Relaxed structures: I4/mcm Zr2Si(101) on Cmcm BaPd(010)

4 cells of Zr2Si(101) on 6 of BaPd(010), with [10-1] along [100]; the film is strained by +4.5% and +3.8% in the plane and −1.9% along its normal. The learned potential PET-MAD placed the film on the substrate, for up to three pairs of terminations. DFT then relaxed up to 6 Å on each side of the interface, with the rest of the substrate held and the rest of the film rigid, and the same atoms of each slab alone.

The interface (24 Ba, 24 Pd, 24 Si and 48 Zr atoms), relaxed in r2SCAN+rVV10:
120
Lattice="8.7894 0 0 0 13.8329 0 0 0 35.84" pbc="T T F"
Ba 2.198 1.16 6.882
Ba 6.592 1.16 6.882
Ba 2.198 5.771 6.882
Ba 6.592 5.771 6.882
Ba 2.198 10.382 6.882
Ba 6.592 10.382 6.882
Pd 4.391 3.467 7.862
Pd 8.786 3.467 7.862
Pd 4.391 8.078 7.862
Pd 8.786 8.078 7.862
Pd 4.391 12.689 7.862
Pd 8.786 12.689 7.862
Pd 0.003 1.16 9.362
Pd 4.398 1.16 9.362
Pd 0.003 5.771 9.362
Pd 4.398 5.771 9.362
Pd 0.003 10.382 9.362
Pd 4.398 10.382 9.362
Ba 2.195 3.462 10.201
Ba 6.59 3.462 10.201
Ba 2.195 8.073 10.201
Ba 6.59 8.073 10.201
Ba 2.195 12.684 10.201
Ba 6.59 12.684 10.201
Ba 4.403 1.204 12.672
Ba 0.022 5.768 12.674
Ba 4.32 10.386 12.671
Ba 8.726 1.063 12.828
Ba 0.115 10.343 13.143
Ba 4.431 5.841 13.268
Pd 2.139 3.283 13.428
Pd 6.469 8.344 13.444
Pd 6.607 12.445 13.358
Pd 2.046 7.919 13.605
Pd 2.248 12.568 13.746
Pd 6.549 3.143 14.009
Pd 2.038 0.878 15.418
Pd 6.449 10.411 15.472
Ba 4.78 13.191 15.691
Pd 2.117 6.291 15.766
Ba 0.238 3.579 15.87
Ba 7.758 7.348 16
Ba 3.865 3.251 16.106
Ba 3.639 9.273 16.192
Ba 8.239 13.074 16.221
Pd 6.587 1.891 16.558
Pd 2.191 12.038 16.595
Pd 4.665 6.099 16.885
Zr 2.155 0.491 18.256
Zr 2.046 7.123 18.346
Zr 6.514 10.68 18.281
Zr 6.484 3.967 18.377
Si 8.261 1.619 18.642
Si 3.877 11.917 18.615
Si 8.322 8.499 18.809
Si 3.833 4.965 18.862
Zr 1.216 10.803 18.99
Zr 5.622 0.48 19.061
Zr 5.582 7.325 19.121
Zr 1.205 3.917 19.195
Zr 3.838 9.552 20.237
Zr 8.232 13.008 20.209
Zr 3.84 2.596 20.265
Zr 8.238 6.075 20.291
Si 5.539 11.927 20.636
Si 1.139 1.537 20.669
Si 5.523 5.017 20.738
Si 1.145 8.484 20.685
Zr 2.858 13.04 21.011
Zr 7.253 2.666 21.053
Zr 2.82 6.132 21.101
Zr 7.228 9.594 21.073
Zr 5.559 0.433 22.313
Zr 1.177 10.829 22.309
Zr 1.153 3.875 22.353
Zr 5.57 7.363 22.352
Si 2.878 1.539 22.711
Si 7.28 5.009 22.732
Si 2.893 8.489 22.718
Si 7.278 11.938 22.694
Zr 0.187 0.442 23.085
Zr 4.585 3.897 23.117
Zr 0.196 7.367 23.108
Zr 4.585 10.828 23.078
Zr 7.267 2.655 24.349
Zr 2.873 6.113 24.349
Zr 7.267 9.571 24.349
Zr 2.873 13.029 24.349
Si 4.58 1.536 24.735
Si 0.185 4.994 24.735
Si 4.58 8.452 24.735
Si 0.185 11.911 24.735
Zr 1.902 2.659 25.12
Zr 6.297 6.117 25.12
Zr 1.902 9.575 25.12
Zr 6.297 13.034 25.12
Zr 0.216 0.421 26.4
Zr 4.611 3.88 26.4
Zr 0.216 7.338 26.4
Zr 4.611 10.796 26.4
Si 6.318 1.534 26.763
Si 1.923 4.993 26.763
Si 6.318 8.451 26.763
Si 1.923 11.909 26.763
Zr 3.608 0.458 27.181
Zr 8.003 3.916 27.181
Zr 3.608 7.374 27.181
Zr 8.003 10.832 27.181
Zr 1.827 2.682 28.32
Zr 6.222 6.14 28.32
Zr 1.827 9.598 28.32
Zr 6.222 13.056 28.32
Si 7.931 1.49 28.802
Si 3.536 4.948 28.802
Si 7.931 8.406 28.802
Si 3.536 11.864 28.802
Zr 5.32 2.671 29.019
Zr 0.925 6.129 29.019
Zr 5.32 9.588 29.019
Zr 0.925 13.046 29.019

The strained slab of I4/mcm Zr2Si(101) alone (24 Si and 48 Zr atoms), relaxed in r2SCAN+rVV10:
72
Lattice="8.7894 0 0 0 13.8329 0 0 0 24" pbc="T T F"
Zr 2.178 0.511 6.696
Zr 6.574 3.972 6.696
Zr 2.178 7.428 6.696
Zr 6.574 10.889 6.696
Si 8.312 1.608 6.931
Si 3.917 5.066 6.931
Si 8.312 8.525 6.931
Si 3.917 11.982 6.931
Zr 5.615 0.44 7.399
Zr 1.22 3.899 7.4
Zr 5.615 7.357 7.399
Zr 1.22 10.816 7.4
Zr 3.833 2.643 8.516
Zr 8.228 6.102 8.517
Zr 3.833 9.559 8.516
Zr 8.228 13.018 8.517
Si 1.12 1.585 8.96
Si 5.515 5.043 8.959
Si 1.12 8.501 8.96
Si 5.515 11.959 8.959
Zr 7.214 2.698 9.312
Zr 2.819 6.157 9.312
Zr 7.214 9.615 9.312
Zr 2.818 13.073 9.313
Zr 5.559 0.453 10.604
Zr 1.164 3.912 10.605
Zr 5.559 7.37 10.604
Zr 1.164 10.828 10.605
Si 2.878 1.579 10.99
Si 7.272 5.037 10.99
Si 2.878 8.496 10.99
Si 7.272 11.954 10.99
Zr 0.193 0.464 11.374
Zr 4.587 3.922 11.374
Zr 0.193 7.38 11.374
Zr 4.587 10.839 11.374
Zr 7.266 2.671 12.623
Zr 2.872 6.129 12.623
Zr 7.266 9.587 12.623
Zr 2.872 13.046 12.623
Si 4.579 1.552 13.01
Si 0.185 5.01 13.01
Si 4.579 8.468 13.01
Si 0.185 11.927 13.01
Zr 1.901 2.675 13.395
Zr 6.296 6.133 13.395
Zr 1.901 9.592 13.395
Zr 6.296 13.05 13.395
Zr 0.215 0.438 14.675
Zr 4.61 3.896 14.675
Zr 0.215 7.354 14.675
Zr 4.61 10.812 14.675
Si 6.317 1.551 15.037
Si 1.923 5.009 15.037
Si 6.317 8.467 15.037
Si 1.923 11.925 15.037
Zr 3.607 0.474 15.455
Zr 8.002 3.932 15.455
Zr 3.607 7.39 15.455
Zr 8.002 10.848 15.455
Zr 1.826 2.698 16.595
Zr 6.221 6.156 16.595
Zr 1.826 9.614 16.595
Zr 6.221 13.073 16.595
Si 7.93 1.506 17.076
Si 3.535 4.964 17.076
Si 7.93 8.422 17.076
Si 3.535 11.881 17.076
Zr 5.319 2.687 17.293
Zr 0.924 6.146 17.293
Zr 5.319 9.604 17.293
Zr 0.924 13.062 17.293
